Relaxed point defects in As2SeS2 (P21/c)

Each is one defect in a periodic cell, named by the atoms that it adds and removes. Nearby atoms may have rearranged, and its site needn't be the most stable one. Unless it was free, the lattice is the bulk crystal's, which may come from another functional.

One interstitial Se atom (As24S24Se13, charge -1, atomic moments summing to 0.6 μB), loosely relaxed in r2SCAN+rVV10:
61
Lattice="0 9.4585 0 1.5052 0 11.3066 13.431 0 -0.7138" pbc="T T T"
As 12.057 3.003 -0.501
As 7.583 3.098 -0.233
As 3.325 3.31 0.062
S 12.677 7.189 0.327
S 9.052 7.5 0.648
S 11.36 1.163 0.67
S 4.716 7.686 0.909
S 6.981 1.239 0.951
S 2.699 1.431 1.193
Se 9.256 3.946 1.347
Se 4.982 4.129 1.651
Se 0.285 3.807 1.834
Se 1.105 8.312 1.98
As 12.277 5.513 2.061
As 8.075 5.973 2.07
As 12.821 1.059 2.4
As 3.823 6.187 2.417
As 8.355 1.258 2.75
As 4.117 1.416 2.949
Se 11.477 8.618 3.178
S 13.884 5.896 3.53
Se 7.137 8.707 3.463
Se 3.017 8.816 3.726
S 11.952 2.71 3.891
S 9.402 5.939 3.903
S 7.454 2.826 4.18
S 5.273 6.056 4.184
S 3.14 2.876 4.453
As 13.22 7.791 4.667
As 8.832 7.835 5.055
As 10.571 1.587 5.247
As 4.687 7.811 5.507
As 6.134 1.661 5.608
As 1.738 1.593 5.696
S 11.944 6.591 6.092
S 9.898 3.444 6.422
S 7.557 6.683 6.51
S 3.101 6.616 6.609
Se 12.234 0.71 6.815
S 5.466 3.526 6.764
S 0.991 3.391 6.923
Se 7.835 0.821 7.161
Se 3.306 0.697 7.37
As 11.007 8.146 7.514
As 6.664 8.253 7.94
As 2.038 8.122 7.966
As 11.28 3.537 8.191
As 6.95 3.639 8.457
Se 14.533 5.426 8.613
As 2.366 3.459 8.709
Se 10.02 5.517 8.838
Se 5.766 5.628 9.291
S 12.393 8.166 9.298
S 8.182 8.287 9.646
S 10.434 1.952 9.657
S 6.108 2.096 9.95
S 3.198 8.242 9.911
S 1.51 1.864 10.16
As 11.797 6.306 10.468
As 7.517 6.456 10.841
As 2.572 6.439 11.119

One interstitial Se atom (As24S24Se13, charge +1, atomic moments summing to 0.7 μB), relaxed in r2SCAN+rVV10:
61
Lattice="0 9.4585 0 1.5052 0 11.3066 13.431 0 -0.7138" pbc="T T T"
As 12.12 3.095 -0.407
As 7.59 3.101 -0.241
As 3.161 3.098 -0.031
S 13.472 7.501 0.423
S 8.948 7.589 0.666
S 11.453 1.256 0.792
S 4.495 7.525 0.841
S 6.894 1.251 0.889
S 2.508 1.247 1.143
Se 9.198 3.971 1.374
Se 4.826 3.943 1.56
Se 0.418 3.911 1.837
As 12.695 5.915 1.897
As 7.949 5.989 2.029
As 3.598 5.945 2.266
As 12.927 1.233 2.492
As 8.271 1.16 2.672
As 3.916 1.244 2.906
Se 6.932 8.674 3.309
Se 11.788 8.658 3.306
Se 2.7 8.689 3.602
S 9.257 5.961 3.853
S 12.084 2.802 3.98
S 7.494 2.767 4.14
S 4.977 5.95 4.056
S 0.855 5.978 4.236
S 3.04 2.792 4.379
As 13.617 7.853 4.685
As 8.578 7.849 4.944
As 4.356 7.82 5.223
As 10.66 1.665 5.311
As 6.088 1.642 5.501
As 1.738 1.618 5.799
Se 12.324 6.103 5.801
S 7.205 6.726 6.36
S 9.987 3.484 6.545
S 3.003 6.677 6.646
S 5.425 3.499 6.668
S 10.555 6.981 6.698
Se 12.322 0.784 6.92
S 1.084 3.462 6.979
Se 7.763 0.795 7.089
Se 3.395 0.782 7.4
As 6.49 8.313 7.873
As 2.156 8.25 8.115
As 10.85 8.806 8.19
As 11.453 3.479 8.277
As 6.846 3.542 8.417
As 2.433 3.457 8.788
Se 14.668 5.49 8.769
Se 5.594 5.519 9.149
Se 10.219 5.415 9.215
S 12.604 8.14 9.415
S 7.962 8.181 9.584
S 10.595 1.955 9.771
S 6.013 1.951 9.871
S 3.547 8.215 9.887
S 1.473 1.892 10.191
As 7.269 6.331 10.731
As 11.889 6.392 10.721
As 2.909 6.35 11.046

One interstitial Se atom (As24S24Se13, charge +2), loosely relaxed in HSE06:
61
Lattice="0 9.4585 0 1.5052 0 11.3066 13.431 0 -0.7138" pbc="T T T"
As 10.553 6.59 -0.544
As 7.584 3.004 -0.344
As 12.227 3.137 -0.319
As 3.162 3.071 -0.007
S 13.566 7.46 0.443
S 8.974 7.671 0.585
S 11.58 1.28 0.828
S 4.5 7.445 0.797
S 6.963 1.261 0.901
Se 9.184 4.105 1.076
S 2.463 1.262 1.179
Se 4.837 3.913 1.544
Se 0.514 3.915 1.931
As 12.721 5.896 1.877
As 7.95 6.062 1.893
As 3.622 5.901 2.248
As 8.402 1.134 2.645
As 12.932 1.286 2.607
As 3.88 1.171 2.919
Se 7.069 8.68 3.314
Se 11.79 8.703 3.326
Se 2.664 8.644 3.614
S 9.269 5.933 3.699
S 11.923 2.8 4.014
S 5.015 5.977 4.005
S 7.694 2.695 4.162
S 3.106 2.728 4.407
S 0.704 5.961 4.358
As 13.53 7.847 4.762
As 8.653 7.757 4.912
As 10.49 1.618 5.243
As 4.344 7.812 5.175
As 6.192 1.607 5.483
As 1.811 1.575 5.832
Se 12.214 6.073 5.772
S 7.23 6.652 6.259
S 5.493 3.422 6.648
S 9.938 3.381 6.586
S 3.026 6.676 6.611
Se 12.192 0.781 6.909
S 1.124 3.423 6.975
Se 7.76 0.703 7.104
S 10.627 6.826 7.199
Se 3.455 0.76 7.413
As 6.485 8.194 7.77
As 11.662 3.205 8.004
As 2.218 8.233 8.084
As 6.833 3.489 8.445
As 10.831 9.044 8.528
As 2.45 3.486 8.79
Se 10.569 5.54 8.995
Se 5.58 5.459 9.107
Se 1.269 5.503 9.48
S 7.915 8.084 9.507
S 12.692 8.355 9.519
S 10.853 1.987 9.791
S 5.987 1.921 9.888
S 3.599 8.168 9.855
S 1.483 1.954 10.194
As 7.247 6.254 10.67
As 2.958 6.326 11.016

One interstitial Se atom (As24S24Se13, charge +1, atomic moments summing to 0.7 μB), relaxed in HSE06:
61
Lattice="0 9.4585 0 1.5052 0 11.3066 13.431 0 -0.7138" pbc="T T T"
As 12.129 3.102 -0.386
As 7.606 3.105 -0.23
As 3.167 3.112 0.001
S 13.454 7.469 0.368
S 8.948 7.56 0.62
S 11.461 1.292 0.822
S 4.486 7.509 0.814
S 6.914 1.288 0.927
S 2.518 1.285 1.184
Se 9.192 3.993 1.367
Se 4.813 3.965 1.569
Se 0.411 3.924 1.843
As 12.702 5.926 1.87
As 7.958 6.002 1.994
As 3.597 5.959 2.245
As 12.921 1.257 2.524
As 8.278 1.189 2.704
As 3.915 1.258 2.943
Se 6.959 8.699 3.305
Se 11.807 8.677 3.278
Se 2.707 8.708 3.594
S 9.255 6.005 3.822
S 12.077 2.775 4.026
S 4.973 5.995 4.023
S 7.501 2.759 4.176
S 0.84 6.021 4.199
S 3.054 2.783 4.418
As 13.614 7.864 4.65
As 8.573 7.859 4.933
As 4.343 7.844 5.188
As 10.663 1.648 5.356
As 6.101 1.632 5.528
As 1.749 1.608 5.82
Se 12.308 6.138 5.763
S 7.209 6.736 6.33
S 9.996 3.449 6.583
S 2.997 6.696 6.596
S 5.439 3.461 6.705
S 10.571 6.979 6.706
Se 12.304 0.761 6.936
S 1.09 3.431 7.009
Se 7.74 0.775 7.112
Se 3.384 0.76 7.405
As 6.482 8.288 7.845
As 2.155 8.229 8.075
As 10.833 8.795 8.197
As 11.451 3.475 8.306
As 6.843 3.525 8.454
As 2.43 3.436 8.814
Se 14.689 5.464 8.759
Se 5.603 5.497 9.146
Se 10.22 5.404 9.193
S 12.581 8.109 9.383
S 7.934 8.151 9.557
S 10.604 1.967 9.794
S 3.542 8.172 9.842
S 6.014 1.968 9.912
S 1.48 1.902 10.223
As 7.259 6.318 10.714
As 11.88 6.372 10.679
As 2.909 6.333 11.016

One interstitial Se atom (As24S24Se13), relaxed in HSE06:
61
Lattice="0 9.4585 0 1.5052 0 11.3066 13.431 0 -0.7138" pbc="T T T"
As 12.128 3.087 -0.377
As 7.659 3.145 -0.215
As 3.149 3.118 -0.003
S 13.453 7.471 0.354
S 8.911 7.546 0.597
S 11.465 1.279 0.834
S 4.47 7.507 0.788
S 6.886 1.32 0.918
S 2.516 1.288 1.183
Se 9.21 3.982 1.446
Se 4.799 3.975 1.556
Se 0.41 3.914 1.839
As 12.729 5.927 1.876
As 7.965 6.002 2.012
As 3.586 5.972 2.232
As 12.921 1.217 2.544
As 8.222 1.123 2.691
As 3.918 1.276 2.94
Se 6.824 8.688 3.22
Se 11.786 8.652 3.289
Se 2.726 8.719 3.584
S 9.256 6.102 3.834
S 12.097 2.754 4.032
S 4.968 5.994 4.009
S 7.507 2.727 4.174
S 0.903 6.028 4.152
S 3.047 2.792 4.419
As 13.601 7.819 4.648
As 8.493 7.981 4.876
As 4.361 7.851 5.178
As 10.723 1.628 5.419
As 6.101 1.634 5.534
As 1.729 1.606 5.806
Se 12.38 6.169 5.882
S 7.202 6.791 6.307
S 10.047 3.437 6.624
S 3.022 6.679 6.583
S 10.589 7.144 6.553
S 5.45 3.475 6.705
Se 12.368 0.789 7.003
S 1.093 3.427 7.01
Se 7.728 0.796 7.136
Se 3.362 0.743 7.385
As 6.473 8.302 7.85
As 2.15 8.199 8.053
As 10.842 8.756 8.139
As 11.46 3.46 8.384
As 6.844 3.516 8.463
As 2.444 3.427 8.807
Se 5.609 5.495 9.142
Se 10.195 5.336 9.254
S 12.566 8.045 9.363
Se 1.274 5.451 9.473
S 7.94 8.148 9.546
S 10.6 1.927 9.843
S 3.53 8.168 9.829
S 5.983 1.964 9.905
S 1.499 1.902 10.231
As 7.267 6.322 10.707
As 11.851 6.332 10.677
As 2.914 6.333 11.018

One interstitial Se atom (As24S24Se13, charge -2), relaxed in HSE06:
61
Lattice="0 9.4585 0 1.5052 0 11.3066 13.431 0 -0.7138" pbc="T T T"
As 12.081 3.027 -0.461
As 7.591 3.107 -0.192
As 1.059 6.538 -0.055
As 3.388 3.401 0.123
S 12.507 7.121 0.255
S 9.124 7.438 0.598
S 11.406 1.193 0.709
S 4.761 7.673 0.866
S 7.003 1.252 0.979
S 2.668 1.533 1.181
Se 9.248 3.945 1.371
Se 5.023 4.174 1.719
Se 0.273 3.846 1.863
Se 1.153 8.471 1.931
As 12.278 5.588 2.008
As 8.103 5.983 2.027
As 12.844 1.06 2.443
As 3.867 6.252 2.419
As 8.349 1.252 2.79
As 4.056 1.372 2.93
Se 11.516 8.641 3.21
S 13.887 5.937 3.492
Se 7.126 8.713 3.472
Se 2.894 8.764 3.563
S 11.978 2.681 3.94
S 9.424 5.971 3.85
S 7.448 2.787 4.212
S 5.281 6.196 4.209
S 3.142 2.795 4.481
As 13.241 7.784 4.669
As 8.827 7.834 5.016
As 10.595 1.538 5.27
As 4.714 7.96 5.518
As 6.111 1.624 5.615
As 1.735 1.581 5.759
S 11.955 6.568 6.054
S 9.874 3.358 6.438
S 7.636 6.616 6.455
S 3.143 6.694 6.605
Se 12.209 0.647 6.838
S 5.469 3.466 6.791
S 1.033 3.38 6.978
Se 7.755 0.725 7.148
Se 3.281 0.692 7.407
As 10.988 8.069 7.485
As 6.578 8.123 7.782
As 2.047 8.104 7.968
As 11.227 3.564 8.204
As 6.944 3.607 8.482
Se 14.58 5.422 8.676
As 2.396 3.482 8.765
Se 9.948 5.52 8.769
Se 5.781 5.596 9.248
S 12.376 8.074 9.251
S 8.144 8.24 9.57
S 10.437 1.99 9.691
S 3.147 8.275 9.941
S 6.114 2.136 10.015
S 1.528 1.909 10.197
As 11.802 6.209 10.402
As 7.532 6.457 10.769

One interstitial Se atom (As24S24Se13, charge -1, atomic moments summing to 0.5 μB), loosely relaxed in HSE06:
61
Lattice="0 9.4585 0 1.5052 0 11.3066 13.431 0 -0.7138" pbc="T T T"
As 12.073 3.009 -0.479
As 7.591 3.113 -0.198
As 3.328 3.322 0.093
S 12.681 7.207 0.312
S 9.071 7.479 0.601
S 11.392 1.187 0.694
S 4.712 7.662 0.867
S 6.979 1.276 0.992
S 2.694 1.464 1.226
Se 9.248 3.962 1.363
Se 4.967 4.15 1.665
Se 0.265 3.829 1.843
As 12.279 5.567 2.003
As 8.084 5.989 2.03
Se 1.114 8.344 1.968
As 12.831 1.066 2.426
As 3.824 6.203 2.386
As 8.348 1.27 2.782
As 4.095 1.42 2.98
Se 11.492 8.64 3.177
S 13.843 5.906 3.512
Se 7.143 8.723 3.459
Se 2.979 8.825 3.672
S 11.974 2.695 3.907
S 9.398 5.979 3.859
S 7.464 2.813 4.217
S 5.253 6.112 4.151
S 3.141 2.844 4.498
As 13.213 7.791 4.639
As 8.819 7.852 5.018
As 10.597 1.573 5.263
As 4.662 7.852 5.463
As 6.148 1.644 5.629
As 1.743 1.58 5.731
S 11.943 6.602 6.067
S 9.918 3.4 6.452
S 7.562 6.691 6.469
S 3.109 6.653 6.578
Se 12.227 0.688 6.83
S 5.487 3.487 6.792
S 1.005 3.355 6.971
Se 7.822 0.791 7.172
Se 3.292 0.687 7.379
As 11.015 8.135 7.489
As 2.041 8.123 7.943
As 6.659 8.229 7.898
As 11.275 3.518 8.227
As 6.949 3.613 8.493
Se 14.556 5.416 8.632
As 2.376 3.448 8.745
Se 10.029 5.494 8.838
Se 5.779 5.602 9.266
S 12.398 8.119 9.264
S 8.148 8.241 9.611
S 10.433 1.969 9.703
S 3.179 8.219 9.891
S 6.111 2.111 9.995
S 1.538 1.881 10.199
As 11.787 6.271 10.425
As 7.495 6.425 10.809
As 2.552 6.44 11.121

One interstitial S atom (As24S25Se12, charge -2), loosely relaxed in r2SCAN+rVV10:
61
Lattice="0 9.4585 0 1.5052 0 11.3066 13.431 0 -0.7138" pbc="T T T"
As 12.124 2.97 -0.431
As 7.552 3.114 -0.194
As 3.354 3.37 0.11
S 12.522 7.12 0.282
S 11.522 1.065 0.66
S 9.062 7.467 0.685
S 4.676 7.732 0.912
S 6.914 1.264 0.986
S 2.687 1.467 1.153
Se 9.259 3.934 1.38
Se 4.977 4.179 1.735
Se 0.347 3.835 1.854
S 1.14 8.55 2.009
As 12.362 5.56 2.079
As 8.068 5.953 2.105
As 13.162 0.69 2.208
As 3.775 6.244 2.424
As 8.327 1.255 2.758
As 3.969 1.41 3.013
Se 11.585 8.572 3.218
Se 7.094 8.707 3.469
Se 2.824 8.796 3.71
S 9.389 5.939 3.932
S 12.211 2.785 4.036
S 7.45 2.834 4.183
S 0.594 5.958 4.236
S 5.179 6.173 4.232
S 2.93 2.888 4.448
As 13.275 7.753 4.757
As 8.797 7.851 5.051
As 10.728 1.689 5.194
As 4.623 7.975 5.53
As 6.104 1.677 5.59
As 1.469 1.691 5.728
S 11.938 6.535 6.111
S 14.325 3.481 6.307
S 9.815 3.407 6.468
S 7.547 6.671 6.494
S 5.434 3.543 6.743
S 3.038 6.753 6.663
Se 12.207 0.68 6.888
Se 7.779 0.8 7.129
Se 3.206 0.78 7.359
As 10.965 8.092 7.521
As 6.563 8.229 7.85
As 1.979 8.235 8.029
As 11.172 3.594 8.223
As 6.917 3.682 8.443
As 2.394 3.474 8.717
Se 14.525 5.432 8.666
Se 9.882 5.554 8.834
Se 5.719 5.654 9.274
S 12.327 8.129 9.316
S 8.111 8.32 9.625
S 10.377 1.968 9.696
S 6.104 2.151 9.962
S 3.17 8.254 9.97
S 1.571 1.888 10.171
As 11.766 6.248 10.482
As 7.485 6.515 10.821
As 2.47 6.431 11.117

One interstitial S atom (As24S25Se12), loosely relaxed in r2SCAN+rVV10:
61
Lattice="0 9.4585 0 1.5052 0 11.3066 13.431 0 -0.7138" pbc="T T T"
As 12.14 3.036 -0.401
As 7.656 3.129 -0.243
As 3.17 3.099 -0.039
S 13.466 7.48 0.394
S 8.907 7.535 0.628
S 11.476 1.198 0.802
S 4.524 7.526 0.823
S 6.893 1.271 0.887
S 2.549 1.24 1.14
Se 9.254 3.932 1.426
Se 4.835 3.952 1.542
Se 0.433 3.871 1.824
As 12.734 5.884 1.896
As 7.996 5.941 2.049
As 3.612 5.963 2.248
As 12.953 1.144 2.508
As 8.248 1.117 2.665
As 3.95 1.268 2.912
Se 11.8 8.586 3.335
Se 6.865 8.66 3.26
Se 2.757 8.694 3.595
S 9.325 6.033 3.853
S 12.159 2.751 3.978
S 4.99 5.941 4.046
S 7.504 2.751 4.133
S 0.921 5.947 4.177
S 3.046 2.806 4.379
As 13.665 7.76 4.687
As 8.564 7.935 4.891
As 4.391 7.812 5.22
As 10.758 1.638 5.364
As 6.091 1.647 5.495
As 1.738 1.614 5.789
S 12.498 6.291 6.026
S 7.297 6.737 6.35
S 10.071 3.48 6.541
S 10.752 7.106 6.483
S 3.024 6.661 6.636
S 5.44 3.506 6.667
Se 12.406 0.814 6.99
S 1.105 3.458 6.987
Se 7.762 0.809 7.082
Se 3.405 0.756 7.383
As 6.521 8.297 7.853
As 2.172 8.224 8.113
As 10.869 8.739 8.082
As 11.466 3.468 8.328
As 6.871 3.535 8.411
As 2.468 3.424 8.788
Se 5.629 5.515 9.144
Se 10.17 5.351 9.211
S 12.574 8.07 9.379
Se 1.284 5.452 9.502
S 7.981 8.192 9.571
S 10.574 1.905 9.779
S 6.023 1.952 9.861
S 3.582 8.187 9.875
S 1.523 1.854 10.2
As 7.312 6.34 10.723
As 11.837 6.321 10.669
As 2.942 6.335 11.059

One interstitial S atom (As24S25Se12, charge +2), loosely relaxed in r2SCAN+rVV10:
61
Lattice="0 9.4585 0 1.5052 0 11.3066 13.431 0 -0.7138" pbc="T T T"
As 11.681 2.844 -0.569
As 7.677 3.083 -0.136
S 13.304 7.772 0.37
S 11.051 1.07 0.715
S 8.972 7.441 0.742
S 4.748 7.677 0.888
S 7.025 1.214 1.004
S 2.243 1.504 1.247
S 1.664 3.437 1.178
Se 13.098 3.766 1.304
Se 9.381 3.861 1.5
Se 5.068 4.096 1.573
As 12.297 6.537 2.018
As 8.124 5.843 2.198
As 3.744 6.069 2.229
As 12.688 1.043 2.293
As 8.361 1.235 2.819
As 3.797 1.342 3.013
Se 11.564 8.55 3.32
S 13.975 6.013 3.468
Se 7.107 8.681 3.513
Se 2.63 8.729 3.599
S 12.063 2.55 3.924
S 9.462 5.927 4.008
S 7.382 2.838 4.172
S 4.921 6.033 4.154
S 3.012 2.845 4.52
As 13.582 7.705 4.931
As 8.76 7.817 5.086
As 4.171 7.863 5.286
As 10.681 1.51 5.37
As 6.057 1.634 5.506
As 1.65 1.631 5.894
S 12.248 6.497 6.257
S 10.111 3.466 6.392
S 7.321 6.769 6.499
S 2.6 6.777 6.606
S 5.478 3.461 6.778
Se 12.324 0.668 6.953
Se 7.858 0.849 7.039
S 0.997 3.485 7.059
Se 3.339 0.809 7.515
As 11.137 8.059 7.556
As 6.698 8.383 8.01
As 7.239 3.383 8.162
As 11.375 3.442 8.264
As 2.05 8.344 8.271
As 2.279 3.407 8.927
Se 14.494 5.446 8.875
Se 10.14 5.45 8.938
Se 6.098 5.454 9.276
S 12.364 8.175 9.439
S 14.707 1.77 9.507
S 10.364 1.879 9.643
S 8.308 8.283 9.604
S 6.52 1.999 9.864
S 3.568 8.027 9.895
As 11.779 6.284 10.573
As 5.34 3.644 10.828
As 7.719 6.538 10.927
As 2.67 6.359 11.163

One interstitial S atom (As24S25Se12, charge +1, atomic moments summing to 0.7 μB), loosely relaxed in r2SCAN+rVV10:
61
Lattice="0 9.4585 0 1.5052 0 11.3066 13.431 0 -0.7138" pbc="T T T"
As 12.161 3.077 -0.41
As 7.654 3.089 -0.255
As 3.147 3.071 -0.025
S 13.49 7.49 0.411
S 9.027 7.579 0.656
S 11.509 1.228 0.781
S 6.95 1.238 0.868
S 4.498 7.493 0.851
S 2.476 1.234 1.162
Se 9.263 3.956 1.357
Se 4.84 3.914 1.54
Se 0.447 3.895 1.856
As 12.704 5.902 1.887
As 8.023 5.978 2.006
As 3.618 5.906 2.283
As 12.922 1.241 2.537
As 8.324 1.117 2.648
As 3.928 1.199 2.889
Se 6.971 8.641 3.286
Se 11.769 8.643 3.308
Se 2.715 8.656 3.614
S 9.313 5.944 3.85
S 12.029 2.823 3.973
S 7.559 2.728 4.126
S 5.02 5.928 4.052
S 0.832 5.981 4.243
S 3.117 2.77 4.377
As 13.575 7.817 4.707
As 8.62 7.825 4.933
As 4.389 7.8 5.216
As 10.628 1.676 5.315
As 6.149 1.618 5.502
As 1.776 1.616 5.779
S 12.313 6.235 5.883
S 7.281 6.692 6.368
S 9.958 3.495 6.545
S 3.048 6.651 6.639
S 5.501 3.48 6.665
S 10.649 7.002 6.652
Se 12.321 0.813 6.909
S 1.122 3.471 6.948
Se 7.805 0.771 7.117
Se 3.424 0.768 7.38
As 6.531 8.278 7.87
As 2.192 8.229 8.092
As 11.469 3.506 8.231
As 10.879 8.826 8.199
As 6.876 3.488 8.455
As 2.467 3.456 8.759
Se 10.237 5.433 9.187
Se 5.626 5.484 9.153
S 12.65 8.152 9.38
Se 1.268 5.478 9.468
S 7.971 8.164 9.605
S 10.668 1.963 9.751
S 5.982 1.905 9.879
S 3.579 8.2 9.873
S 1.513 1.89 10.169
As 7.286 6.304 10.746
As 11.937 6.387 10.67
As 2.934 6.342 11.039

One interstitial S atom (As24S25Se12, charge +2), loosely relaxed in HSE06:
61
Lattice="0 9.4585 0 1.5052 0 11.3066 13.431 0 -0.7138" pbc="T T T"
As 11.695 2.875 -0.516
As 7.687 3.098 -0.115
S 13.318 7.76 0.356
S 11.07 1.098 0.746
S 8.978 7.425 0.705
S 4.744 7.64 0.827
S 7.024 1.251 1.025
S 1.666 3.479 1.244
S 2.241 1.547 1.309
Se 13.106 3.766 1.34
Se 9.365 3.879 1.498
Se 5.055 4.109 1.539
As 12.313 6.552 1.998
As 8.126 5.861 2.16
As 3.758 6.073 2.191
As 12.693 1.056 2.318
As 8.356 1.246 2.83
As 3.766 1.355 3.062
Se 11.582 8.547 3.299
S 13.969 6.055 3.451
Se 7.123 8.701 3.498
Se 2.619 8.746 3.599
S 12.053 2.531 3.941
S 9.448 5.964 3.969
S 4.918 6.066 4.113
S 7.403 2.819 4.201
S 3.012 2.829 4.585
As 13.551 7.754 4.885
As 8.753 7.833 5.059
As 4.15 7.868 5.261
As 10.688 1.485 5.39
As 6.078 1.627 5.534
As 1.65 1.619 5.942
S 12.259 6.535 6.224
S 10.121 3.422 6.424
S 7.32 6.777 6.461
S 2.586 6.786 6.551
S 5.509 3.437 6.803
Se 12.315 0.653 6.964
Se 7.848 0.83 7.056
S 1.004 3.461 7.101
Se 3.31 0.787 7.528
As 11.152 8.052 7.542
As 6.696 8.354 7.979
As 7.26 3.372 8.189
As 2.044 8.302 8.219
As 11.377 3.424 8.29
Se 10.165 5.433 8.93
Se 14.483 5.431 8.872
As 2.262 3.405 8.965
Se 6.118 5.429 9.265
S 12.366 8.14 9.42
S 14.698 1.801 9.55
S 8.291 8.249 9.574
S 10.367 1.9 9.678
S 6.53 2.021 9.879
S 3.541 7.981 9.851
As 11.777 6.267 10.559
As 5.334 3.657 10.815
As 7.717 6.499 10.887
As 2.655 6.35 11.137

One interstitial S atom (As24S25Se12, charge +1, atomic moments summing to 0.7 μB), relaxed in HSE06:
61
Lattice="0 9.4585 0 1.5052 0 11.3066 13.431 0 -0.7138" pbc="T T T"
As 12.168 3.09 -0.387
As 7.665 3.099 -0.243
As 3.165 3.09 -0.003
S 13.475 7.457 0.361
S 9.013 7.545 0.618
S 11.514 1.263 0.806
S 4.486 7.475 0.816
S 6.97 1.277 0.903
S 2.504 1.27 1.189
Se 9.249 3.98 1.353
Se 4.826 3.937 1.554
Se 0.436 3.91 1.862
As 12.707 5.913 1.857
As 8.014 5.987 1.982
As 3.617 5.924 2.26
As 12.918 1.258 2.558
As 8.322 1.149 2.686
As 3.932 1.216 2.921
Se 6.998 8.664 3.286
Se 11.792 8.667 3.284
Se 2.721 8.68 3.607
S 9.302 5.981 3.817
S 12.032 2.794 4.014
S 5.006 5.975 4.026
S 7.561 2.721 4.165
S 0.812 6.018 4.213
S 3.117 2.749 4.414
As 13.568 7.83 4.679
As 8.617 7.841 4.913
As 4.371 7.825 5.192
As 10.636 1.652 5.348
As 6.156 1.605 5.529
As 1.784 1.602 5.813
S 12.324 6.25 5.848
S 7.28 6.722 6.337
S 9.974 3.453 6.578
S 3.037 6.659 6.596
S 10.669 7.001 6.646
S 5.509 3.443 6.698
Se 12.309 0.784 6.918
S 1.129 3.436 6.987
Se 7.782 0.749 7.126
Se 3.414 0.752 7.396
As 6.512 8.264 7.845
As 2.201 8.21 8.057
As 10.869 8.802 8.194
As 11.475 3.493 8.256
As 6.867 3.475 8.485
As 2.473 3.444 8.788
Se 5.64 5.469 9.142
Se 10.253 5.43 9.156
S 12.628 8.121 9.365
Se 1.279 5.457 9.457
S 7.947 8.13 9.571
S 10.673 1.984 9.771
S 3.566 8.162 9.841
S 5.998 1.918 9.917
S 1.525 1.912 10.206
As 11.932 6.371 10.648
As 7.277 6.291 10.723
As 2.93 6.321 11.008

One interstitial S atom (As24S25Se12), relaxed in HSE06:
61
Lattice="0 9.4585 0 1.5052 0 11.3066 13.431 0 -0.7138" pbc="T T T"
As 12.146 3.049 -0.384
As 7.665 3.124 -0.226
As 3.182 3.111 -0.005
S 13.461 7.452 0.344
S 8.918 7.519 0.593
S 11.487 1.243 0.833
S 4.508 7.511 0.795
S 6.909 1.3 0.918
S 2.559 1.278 1.184
Se 9.239 3.956 1.42
Se 4.824 3.974 1.557
Se 0.425 3.888 1.83
As 12.737 5.902 1.861
As 7.998 5.966 2.012
As 3.615 5.974 2.231
As 12.944 1.176 2.544
As 8.245 1.133 2.695
As 3.951 1.279 2.951
Se 6.873 8.678 3.241
Se 11.807 8.613 3.302
Se 2.764 8.714 3.586
S 9.307 6.079 3.821
S 12.149 2.733 4.025
S 4.991 5.984 4.014
S 0.91 5.995 4.135
S 7.51 2.732 4.168
S 3.06 2.79 4.422
As 13.646 7.785 4.639
As 8.545 7.957 4.868
As 4.38 7.835 5.186
As 10.764 1.618 5.409
As 6.107 1.629 5.528
As 1.754 1.596 5.815
S 12.512 6.315 5.964
S 7.291 6.756 6.316
S 10.761 7.112 6.457
S 10.083 3.441 6.584
S 3.025 6.676 6.582
S 5.459 3.466 6.705
Se 12.394 0.794 7.015
S 1.117 3.418 7.017
Se 7.744 0.786 7.113
Se 3.395 0.73 7.39
As 6.509 8.276 7.827
As 2.17 8.198 8.065
As 10.871 8.716 8.089
As 6.87 3.518 8.45
As 11.46 3.461 8.366
As 2.47 3.403 8.812
Se 5.638 5.495 9.142
Se 10.182 5.342 9.215
S 12.568 8.042 9.366
Se 1.298 5.424 9.481
S 7.954 8.16 9.546
S 10.584 1.913 9.804
S 3.566 8.143 9.828
S 6.026 1.966 9.903
S 1.529 1.869 10.231
As 11.844 6.312 10.65
As 7.299 6.326 10.705
As 2.934 6.314 11.022

One interstitial S atom (As24S25Se12, charge -2), relaxed in HSE06:
61
Lattice="0 9.4585 0 1.5052 0 11.3066 13.431 0 -0.7138" pbc="T T T"
As 12.148 2.97 -0.407
As 7.553 3.127 -0.155
As 3.36 3.394 0.147
S 12.524 7.094 0.242
S 9.077 7.441 0.633
S 11.585 1.062 0.663
S 4.657 7.694 0.876
S 6.916 1.298 1.035
S 2.681 1.512 1.191
Se 9.242 3.945 1.397
Se 4.973 4.196 1.756
Se 0.333 3.86 1.866
As 12.355 5.603 2.026
S 1.164 8.631 1.975
As 8.076 5.971 2.063
As 13.212 0.69 2.203
As 3.774 6.239 2.405
As 8.329 1.273 2.791
As 3.944 1.413 3.051
Se 11.615 8.598 3.199
Se 7.106 8.735 3.475
Se 2.807 8.799 3.683
S 9.383 5.98 3.887
S 12.224 2.799 4.1
S 7.455 2.812 4.229
S 0.566 5.989 4.2
S 5.172 6.237 4.195
S 2.919 2.86 4.496
As 13.266 7.758 4.724
As 8.793 7.866 5.019
As 10.752 1.689 5.213
As 4.612 8.028 5.481
As 6.113 1.659 5.625
As 1.476 1.664 5.772
S 11.91 6.568 6.069
S 14.333 3.443 6.346
S 9.799 3.347 6.52
S 7.558 6.682 6.46
S 3.064 6.782 6.618
S 5.454 3.501 6.788
Se 12.21 0.675 6.905
Se 7.773 0.774 7.146
Se 3.185 0.774 7.371
As 10.98 8.116 7.481
As 6.572 8.215 7.822
As 1.987 8.216 7.989
As 11.143 3.569 8.262
As 6.918 3.649 8.491
As 2.41 3.473 8.734
Se 14.528 5.408 8.659
Se 9.88 5.534 8.853
Se 5.733 5.627 9.26
S 12.331 8.066 9.27
S 8.068 8.289 9.594
S 10.366 1.977 9.749
S 3.135 8.217 9.94
S 6.104 2.164 10.022
S 1.613 1.921 10.205
As 11.718 6.202 10.416
As 7.452 6.486 10.793
As 2.453 6.403 11.103
